Relaxed structures: R-3m NaTlO2(10-14) on R3m BaTiO3(11-20)

3 cells of NaTlO2(10-14) on 3 of BaTiO3(11-20), with [20-2-1] along [0001]; the film is strained by +4.3% and −2.8% in the plane and −0.3% along its normal. The learned potential PET-MAD placed the film on the substrate, for up to three pairs of terminations. DFT then relaxed up to 6 Å on each side of the interface, with the rest of the substrate held and the rest of the film rigid, and the same atoms of each slab alone.

The interface (21 Ba, 30 Na, 123 O, 21 Ti and 30 Tl atoms), relaxed in r2SCAN+rVV10:
225
Lattice="4.0169 5.6645 0 -7.9878 5.6645 0 0 0 56" pbc="T T F"
O -2.026 4.232 6.723
O 1.975 4.232 6.723
O -2.011 9.896 6.723
Ba -4.006 5.642 7.755
Ba -0.004 5.642 7.755
Ba 3.998 5.642 7.755
O -0.041 2.667 7.898
O -4.027 8.331 7.898
O -0.026 8.331 7.898
Ti -1.997 3.031 7.978
Ti 2.004 3.031 7.978
Ti -1.982 8.695 7.978
O -6.03 6.909 9.239
O -2.029 6.909 9.239
O 1.973 6.909 9.239
O -2.031 4.158 9.389
O 1.97 4.158 9.389
O -2.016 9.822 9.389
O -4.062 5.613 10.7
O -0.061 5.613 10.7
O 3.941 5.613 10.7
Ti -5.93 5.744 10.697
Ti -1.928 5.744 10.697
Ti 2.073 5.744 10.697
Ba 0.005 2.823 10.753
Ba -3.982 8.488 10.753
Ba 0.02 8.488 10.753
O -6.026 7.002 12.118
O -2.025 7.002 12.118
O 1.977 7.002 12.118
O -2.033 4.17 12.153
O 1.969 4.17 12.153
O -2.017 9.834 12.153
O -0.06 2.771 13.549
Ti -1.955 2.886 13.549
Ti 2.047 2.886 13.549
Ba -3.989 5.661 13.549
Ba 0.013 5.661 13.549
Ba 4.014 5.661 13.549
O -4.047 8.436 13.549
O -0.045 8.436 13.549
Ti -1.939 8.551 13.549
O -2.033 4.17 14.945
O 1.969 4.17 14.945
O -2.017 9.834 14.945
O -6.026 7.002 14.98
O -2.025 7.002 14.98
O 1.977 7.002 14.98
Ba 0.005 2.829 16.376
O -4.054 5.604 16.376
O -0.053 5.604 16.376
O 3.949 5.604 16.376
Ti -5.949 5.718 16.376
Ti -1.947 5.719 16.376
Ti 2.054 5.719 16.376
Ba -3.981 8.493 16.376
Ba 0.02 8.493 16.376
O -2.033 4.17 17.807
O 1.969 4.17 17.807
O -6.026 7.002 17.771
O -2.025 7.002 17.771
O 1.977 7.002 17.771
O -2.017 9.834 17.807
O -0.06 2.771 19.202
Ti -1.955 2.886 19.202
Ti 2.047 2.886 19.202
Ba -3.989 5.661 19.202
Ba 0.013 5.661 19.202
Ba 4.014 5.661 19.202
O -4.047 8.436 19.202
O -0.045 8.436 19.202
Ti -1.939 8.551 19.202
O -2.029 4.171 20.584
O 1.967 4.162 20.593
O -6.032 7.014 20.61
O -2.02 9.836 20.581
O -2.019 7.001 20.674
O 1.976 7 20.657
O -4.072 5.613 22.03
O 3.948 5.596 22.031
Ti -5.957 5.756 21.988
Ba -4.003 8.477 21.976
Ba 0.031 8.459 21.997
Ba -0.02 2.822 22.068
Ti -1.931 5.648 22.08
O -0.045 5.592 22.068
Ti 2.066 5.711 22.055
O -2.056 4.154 23.38
O 1.989 4.172 23.434
O -6.049 6.969 23.394
O -2.004 9.861 23.401
O -2.001 6.931 23.537
O 1.994 6.969 23.477
Ti -2.047 8.612 24.672
Ba -4.05 5.656 24.799
O -3.966 8.331 24.751
Ba -0.021 0.018 24.914
O 0.03 2.793 24.943
Ti 2.026 2.923 24.874
Ba 0.045 5.539 24.916
O -0.06 8.315 24.87
Ti -2.179 2.822 24.971
O -2.121 4.378 25.976
O 2.157 4.163 26.158
O -2.115 9.596 26.192
O -5.99 7.146 26.326
O -1.954 1.633 26.428
Na -4.023 8.69 27.164
Tl 0.047 2.382 27.349
Na -1.171 7.682 27.65
Tl -5.496 5.714 27.86
O -3.252 6.61 27.859
Na 1.91 5.475 27.957
O -0.186 4.361 28.107
Tl -2.375 4.631 28.14
O -7.741 5.946 28.095
O -4.445 3.902 28.345
O -5.428 6.108 30.227
Na -3.054 6.769 30.317
O -0.109 2.269 30.412
O -2.57 4.274 30.431
Na -0.22 4.72 30.432
O 2.088 5.345 30.445
Tl -7.668 5.725 30.37
O -0.417 7.282 30.439
Tl -2.248 2.01 30.492
Tl -4.906 3.888 30.488
Na -5.711 8.51 30.489
O -3.19 9.148 30.506
O -2.373 1.851 32.733
O -5.035 3.739 32.733
O -7.698 5.628 32.733
Na 0.035 2.417 32.788
Na -2.628 4.305 32.788
O -0.222 4.869 32.843
Tl 2.044 5.249 32.787
Na -5.29 6.193 32.788
O -2.885 6.757 32.843
Tl -0.619 7.137 32.787
O -5.548 8.645 32.843
Tl -3.282 9.025 32.787
Na -2.317 1.921 35.145
Na -4.98 3.809 35.145
Tl -0.309 4.753 35.145
O 1.955 5.132 35.09
Na -7.642 5.697 35.145
Tl -2.971 6.641 35.145
O -0.708 7.02 35.09
Tl -5.634 8.53 35.145
O -3.371 8.909 35.09
O 0.088 2.486 35.2
O -2.575 4.374 35.2
O -5.237 6.262 35.2
O -0.397 4.637 37.447
O -3.06 6.525 37.447
O -5.723 8.413 37.447
Tl 0.002 2.37 37.502
Tl -2.661 4.258 37.502
Na 2.01 5.202 37.502
Tl -5.323 6.146 37.502
Na -0.652 7.09 37.502
Na -3.315 8.978 37.502
O -2.264 1.99 37.557
O -4.927 3.878 37.557
O -7.589 5.766 37.557
O -0.087 2.253 39.804
O -2.75 4.141 39.804
O -5.412 6.03 39.804
Tl -2.35 1.874 39.859
Tl -5.013 3.762 39.859
Na -0.342 4.707 39.859
O 2.063 5.271 39.914
Tl -7.675 5.651 39.859
Na -3.005 6.595 39.859
O -0.599 7.159 39.914
Na -5.667 8.483 39.859
O -3.262 9.047 39.914
O -2.439 1.758 42.161
Na -0.031 2.323 42.216
O -5.102 3.646 42.161
Na -2.694 4.211 42.216
Tl 1.977 5.155 42.216
O -7.764 5.534 42.161
Na -5.357 6.099 42.216
Tl -0.685 7.043 42.216
Tl -3.348 8.931 42.216
O -0.289 4.776 42.271
O -2.951 6.664 42.271
O -5.614 8.552 42.271
O 1.888 5.039 44.518
O -0.774 6.927 44.518
O -3.437 8.815 44.518
Na -2.384 1.828 44.573
O 0.022 2.392 44.628
Na -5.046 3.716 44.573
O -2.641 4.28 44.628
Tl -0.375 4.66 44.573
Na -7.709 5.604 44.573
O -5.303 6.168 44.628
Tl -3.037 6.548 44.573
Tl -5.7 8.436 44.573
O -2.323 1.917 46.937
Tl -0.065 2.277 46.928
O -4.986 3.805 46.937
Tl -2.727 4.165 46.928
O -0.458 4.542 46.893
Na 1.952 5.119 46.912
O -7.648 5.693 46.937
Tl -5.39 6.053 46.928
O -3.121 6.43 46.893
Na -0.71 7.007 46.912
O -5.783 8.318 46.893
Na -3.373 8.895 46.912
Tl -2.44 1.747 49.251
O -0.183 2.114 49.256
Tl -5.102 3.635 49.251
O -2.845 4.002 49.256
Na -0.368 4.664 49.318
O 2.048 5.252 49.347
Tl -7.765 5.523 49.251
O -5.508 5.891 49.256
Na -3.031 6.552 49.318
O -0.614 7.141 49.347
Na -5.693 8.44 49.318
O -3.277 9.029 49.347

The strained slab of R-3m NaTlO2(10-14) alone (30 Na, 60 O and 30 Tl atoms), relaxed in r2SCAN+rVV10:
120
Lattice="4.0169 5.6645 0 -7.9878 5.6645 0 0 0 34.56" pbc="T T F"
O -0.412 4.597 6.617
Na 1.991 5.185 6.641
O -3.075 6.484 6.617
Na -0.674 7.073 6.642
O -5.736 8.374 6.617
Na -3.338 8.959 6.643
O -2.225 2.094 6.701
Tl 0.049 2.448 6.709
O -4.888 3.982 6.701
Tl -2.614 4.334 6.709
O -7.55 5.872 6.701
Tl -5.277 6.223 6.709
Tl -2.331 1.921 9.027
O -0.075 2.279 9.011
Tl -4.993 3.809 9.027
O -2.738 4.167 9.011
Tl -7.656 5.698 9.028
O -5.401 6.055 9.011
Na -0.33 4.737 9.051
O 2.082 5.323 9.064
Na -2.992 6.624 9.051
O -0.581 7.211 9.064
Na -5.654 8.513 9.051
O -3.244 9.1 9.064
O -2.417 1.807 11.332
O -5.079 3.695 11.332
O -7.742 5.583 11.332
Na -0.009 2.372 11.387
Na -2.672 4.26 11.387
O -0.266 4.824 11.441
Tl 2 5.204 11.386
Na -5.334 6.148 11.387
O -2.929 6.713 11.441
Tl -0.663 7.092 11.386
O -5.592 8.601 11.441
Tl -3.325 8.98 11.386
Na -2.361 1.876 13.744
Na -5.024 3.765 13.744
Tl -0.352 4.709 13.743
O 1.911 5.088 13.689
Na -7.686 5.653 13.744
Tl -3.015 6.597 13.743
O -0.752 6.976 13.689
Tl -5.678 8.485 13.743
O -3.414 8.864 13.689
O 0.044 2.441 13.799
O -2.618 4.329 13.799
O -5.281 6.217 13.799
O -0.441 4.592 16.046
O -3.104 6.48 16.046
O -5.767 8.368 16.046
Tl -0.042 2.325 16.101
Tl -2.704 4.213 16.101
Na 1.966 5.157 16.101
Tl -5.367 6.101 16.101
Na -0.696 7.046 16.101
Na -3.359 8.934 16.101
O -2.308 1.945 16.155
O -4.971 3.833 16.155
O -7.633 5.722 16.155
O -0.131 2.209 18.403
O -2.793 4.097 18.403
O -5.456 5.985 18.403
Tl -2.394 1.83 18.457
Tl -5.057 3.718 18.457
Na -0.386 4.662 18.458
O 2.019 5.226 18.512
Tl -7.719 5.606 18.457
Na -3.048 6.55 18.458
O -0.643 7.114 18.512
Na -5.711 8.438 18.458
O -3.306 9.003 18.512
Na -0.075 2.278 20.815
Na -2.738 4.167 20.815
Tl 1.933 5.11 20.815
Na -5.4 6.055 20.815
Tl -0.729 6.999 20.815
O 1.534 7.378 20.76
Tl -3.392 8.887 20.815
O -1.129 9.266 20.76
O -3.791 11.154 20.76
O -0.333 4.731 20.869
O -2.995 6.619 20.869
O -5.658 8.507 20.869
O 1.844 4.994 23.117
O -0.818 6.882 23.117
O -3.481 8.77 23.117
Na -2.427 1.783 23.172
O -0.022 2.347 23.227
Na -5.09 3.671 23.172
O -2.685 4.235 23.227
Tl -0.419 4.615 23.172
Na -7.753 5.559 23.172
O -5.347 6.124 23.227
Tl -3.081 6.503 23.172
Tl -5.744 8.391 23.172
O -2.367 1.872 25.536
Tl -0.109 2.232 25.527
O -5.03 3.76 25.536
Tl -2.771 4.12 25.527
O -0.502 4.497 25.492
Na 1.908 5.074 25.511
O -7.692 5.648 25.536
Tl -5.434 6.008 25.527
O -3.164 6.385 25.492
Na -0.754 6.962 25.511
O -5.827 8.273 25.492
Na -3.417 8.85 25.511
Tl 1.533 7.367 27.85
Tl -1.129 9.255 27.85
Tl -3.792 11.143 27.85
O -0.227 2.07 27.855
O -2.889 3.958 27.855
Na -0.412 4.619 27.916
O 2.005 5.208 27.946
O -5.552 5.846 27.855
Na -3.074 6.507 27.916
O -0.658 7.096 27.946
Na -5.737 8.396 27.916
O -3.321 8.984 27.946
